Relaxed surfaces of N3Hf4Sn2 (P-3m1)

Miller indices refer to the conventional cell with roughly a = 3.2 Å, c = 15.3 Å. A slab's termination, or an adsorbate's site, needn't be the most stable one. Unless it was free, the lattice is the bulk crystal's, which may come from another functional.

A (01-12) slab (20 Hf, 15 N and 10 Sn atoms), relaxed in r2SCAN with the first 17 atoms held:
45
Lattice="3.2408 0 0 0 16.1414 0 0 0 28.1919" pbc="T T F"
Hf 0 2.561 11.874
N 1.62 4.014 12.333
Hf 0 5.575 12.752
Sn 1.62 8.143 12.798
Sn 0 10.927 12.763
Hf 1.62 13.495 12.808
N 0 15.056 13.227
Hf 1.62 0.367 13.686
N 0 1.952 14.096
Hf 1.62 3.537 14.506
N 0 4.99 14.965
Hf 1.62 6.551 15.384
Sn 0 9.119 15.429
Sn 1.62 11.903 15.394
Hf 0 14.471 15.44
N 1.62 16.032 15.858
Hf 0 1.343 16.318
Sn 0 9.151 7.251
Hf 1.62 11.717 7.736
N 0 13.209 7.97
Hf 1.62 14.621 8.557
N 0 0.055 8.867
Hf 1.62 1.545 9.404
Sn 0 6.938 9.548
N 0 3.036 9.627
Hf 1.62 4.505 10.143
Sn 1.62 9.816 10.058
Hf 0 12.525 10.242
N 1.62 14.096 10.607
Hf 0 15.553 11.095
N 1.62 0.972 11.481
N 1.62 2.932 16.711
Hf 0 4.492 17.097
N 1.62 5.949 17.585
Hf 0 7.521 17.95
Hf 1.62 15.541 18.049
Sn 1.62 10.23 18.134
N 0 0.868 18.565
Sn 0 13.108 18.644
Hf 1.62 2.359 18.788
N 0 3.849 19.325
Hf 1.62 5.425 19.635
N 0 6.836 20.222
Hf 1.62 8.328 20.456
Sn 0 10.894 20.94

A (01-11) slab (16 Hf, 12 N and 8 Sn atoms), relaxed in r2SCAN with the first 16 atoms held:
36
Lattice="3.2408 0 0 -1.6204 15.3919 0 0 0 28.3561" pbc="T T F"
Hf 0 4.822 12.094
Hf 0 14.924 12.123
Sn 1.62 7.345 12.577
N 0 1.024 12.798
Sn 0 10.094 13.019
Hf 1.62 2.515 13.473
Hf 1.62 12.617 13.503
N 0 3.868 14.174
N 0 14.083 14.182
Hf 0 0.044 14.883
Hf 1.62 5.334 14.853
Sn 0 7.857 15.337
N 1.62 1.535 15.558
Sn 1.62 10.606 15.779
Hf 0 3.027 16.233
Hf 0 13.128 16.262
Sn 0 9.669 6.818
Hf 1.62 11.901 8.108
N 0 13.255 8.681
Hf 1.62 14.537 9.509
Sn 1.62 9.531 9.991
N 1.62 0.629 10.094
Hf -0.001 12.13 10.784
Hf 0 1.99 10.876
N 1.621 3.451 11.35
N 1.62 13.58 11.42
N 1.621 4.371 16.936
N 1.62 14.5 17.006
Hf 1.62 0.569 17.48
Hf 0.001 5.821 17.572
N 0 1.93 18.262
Sn 1.621 8.42 18.365
Hf 1.621 3.414 18.847
N 0 4.695 19.676
Hf 1.62 6.05 20.248
Sn 0 8.282 21.538

A (10-10) slab (16 Hf, 12 N and 8 Sn atoms), relaxed in r2SCAN with the first 22 atoms held:
36
Lattice="3.2408 0 0 0 15.1339 0 0 0 30.9042" pbc="T T F"
Hf 1.62 1.344 12.178
N 1.62 12.588 12.178
N 0 2.546 13.113
Sn 0 8.878 13.113
Hf 0 13.79 13.113
N 1.62 0 14.049
Hf 1.62 3.864 14.049
Hf 1.62 11.27 14.049
Hf 0 1.344 14.984
Sn 0 6.256 14.984
N 0 12.588 14.984
N 1.62 2.546 15.92
Sn 1.62 8.878 15.92
Hf 1.62 13.79 15.92
N 0 0 16.855
Hf 0 3.864 16.855
Hf 0 11.27 16.855
Hf 1.62 1.344 17.791
Sn 1.62 6.256 17.791
N 1.62 12.588 17.791
N 0 2.546 18.726
Hf 0 13.79 18.726
Sn 0 9.678 6.832
Hf 1.62 11.55 8.589
N 0 12.763 9.401
Sn 1.62 8.895 10.034
Hf 1.62 13.886 10.452
N 0 0.127 11.247
Hf 0 11.34 11.27
Hf 1.62 3.794 19.634
N 1.62 15.007 19.657
Hf 0 1.247 20.452
Sn 0 6.239 20.87
N 1.62 2.371 21.503
Hf 0 3.584 22.315
Sn 1.62 5.456 24.072
